Relaxed surfaces of PdGa2 (Fm-3m)

Miller indices refer to the conventional cell with roughly a = 5.9 Å. A slab's termination, or an adsorbate's site, needn't be the most stable one. Unless it was free, the lattice is the bulk crystal's, which may come from another functional.

A (111) slab (10 Ga and 5 Pd atoms), relaxed in r2SCAN:
15
Lattice="4.1863 0 0 -2.0931 3.6254 0 0 0 29.6614" pbc="T T F"
Ga 2.093 1.208 7.4
Pd 0 0 8.026
Ga 0 2.417 8.835
Ga 0 0 10.576
Pd 0 2.417 11.413
Ga 2.093 1.208 12.276
Ga 0 2.417 13.98
Pd 2.093 1.208 14.831
Ga 0 0 15.682
Ga 2.093 1.208 17.386
Pd 0 0 18.248
Ga 0 2.417 19.085
Ga 0 0 20.826
Pd 0 2.417 21.636
Ga 2.093 1.208 22.262

A (331) slab (20 Ga and 10 Pd atoms), relaxed in r2SCAN:
30
Lattice="4.1863 0 0 2.0931 9.1238 0 0 0 27.183" pbc="T T F"
Ga 2.096 1.131 7.473
Pd 2.096 8.879 7.55
Ga 4.188 7.417 7.787
Ga 4.188 4.82 8.531
Pd 2.095 3.353 8.753
Ga 4.187 1.912 9.065
Ga 2.091 8.129 9.919
Pd 4.184 6.72 10.33
Ga 2.088 5.229 10.53
Ga 2.087 2.454 11.152
Pd 4.18 1.053 11.485
Ga 4.182 8.739 11.872
Ga 4.183 5.709 12.629
Pd 2.093 4.27 12.961
Ga 4.188 2.84 13.319
Ga 4.185 0.042 13.864
Pd 4.187 7.735 14.222
Ga 2.096 6.296 14.554
Ga 2.097 3.266 15.311
Pd 4.192 1.828 15.698
Ga 2.099 0.428 16.031
Ga 4.191 6.776 16.653
Pd 2.096 5.285 16.853
Ga 4.188 3.876 17.264
Ga 4.185 0.969 18.118
Pd 4.184 8.652 18.43
Ga 2.092 7.185 18.652
Ga 2.092 4.588 19.396
Pd 4.184 3.126 19.633
Ga 2.091 1.75 19.71

A (110) slab (14 Ga and 7 Pd atoms), relaxed in r2SCAN:
21
Lattice="4.1863 0 0 0 5.9203 0 0 0 26.8389" pbc="T T F"
Pd 0 0 7.154
Ga 2.093 1.448 7.19
Ga 2.093 4.472 7.19
Ga 0 1.47 9.228
Pd 2.093 2.96 9.242
Ga 0 4.45 9.228
Pd 0 0 11.342
Ga 2.093 1.475 11.327
Ga 2.093 4.446 11.327
Ga 0 1.49 13.419
Pd 2.093 2.96 13.419
Ga 0 4.431 13.419
Pd 0 0 15.497
Ga 2.093 1.475 15.511
Ga 2.093 4.446 15.511
Ga 0 1.47 17.611
Pd 2.093 2.96 17.597
Ga 0 4.45 17.611
Ga 2.093 1.448 19.649
Ga 2.093 4.472 19.649
Pd 0 0 19.685

A (210) slab (40 Ga and 20 Pd atoms), relaxed in r2SCAN:
60
Lattice="7.2509 0 0 -2.417 10.809 0 0 0 27.5182" pbc="T T F"
Ga -0.648 5.425 8.058
Pd 2.727 8.648 8.067
Pd 0.516 3.174 8.193
Ga 5 7.515 8.157
Ga 0.307 7.961 8.172
Ga 2.813 2.286 8.456
Ga 1.017 10.484 8.56
Ga 5.328 3.126 8.661
Pd 4.074 5.334 9.088
Pd -1.443 9.79 9.069
Ga -0.038 1.308 9.713
Ga 1.605 4.702 9.734
Ga 2.447 7.154 10.013
Ga 3.486 9.83 10.091
Pd 4.576 1.232 10.347
Pd -0.046 6.576 10.462
Ga 2.282 0.247 11.027
Ga 3.865 3.58 11.075
Pd 1.498 2.655 11.33
Ga 4.874 6.139 11.31
Ga -1.282 8.625 11.288
Pd 3.569 8.19 12.092
Ga 6.168 2.21 12.227
Ga 0.174 4.708 12.217
Ga 2.294 10.407 12.4
Ga 1.155 7.536 12.512
Pd 5.051 4.432 13.156
Pd -0.027 9.666 13.238
Ga 1.194 1.143 13.445
Ga 2.494 3.828 13.546
Ga 3.548 6.44 13.972
Ga 4.848 9.125 14.073
Pd 6.069 0.603 14.28
Pd 0.991 5.836 14.362
Ga 4.887 2.732 15.007
Ga 1.332 10.67 15.119
Ga 5.868 5.56 15.301
Ga -0.125 8.058 15.292
Pd 2.474 2.078 15.426
Ga 0.073 1.643 16.23
Ga 1.168 4.129 16.208
Pd 4.544 7.613 16.189
Ga 2.178 6.689 16.444
Ga 3.76 10.022 16.492
Pd 6.088 3.692 17.057
Pd 1.466 9.036 17.171
Ga 2.556 0.439 17.427
Ga 3.595 3.114 17.505
Ga 4.438 5.567 17.784
Ga -1.17 8.961 17.805
Pd 0.235 0.479 18.449
Pd 1.968 4.934 18.43
Ga 0.715 7.143 18.857
Ga 2.609 10.594 18.959
Ga 3.229 7.982 19.063
Ga 5.735 2.308 19.346
Pd 5.526 7.095 19.325
Ga 1.043 2.754 19.361
Pd 3.315 1.621 19.451
Ga -0.56 4.843 19.46
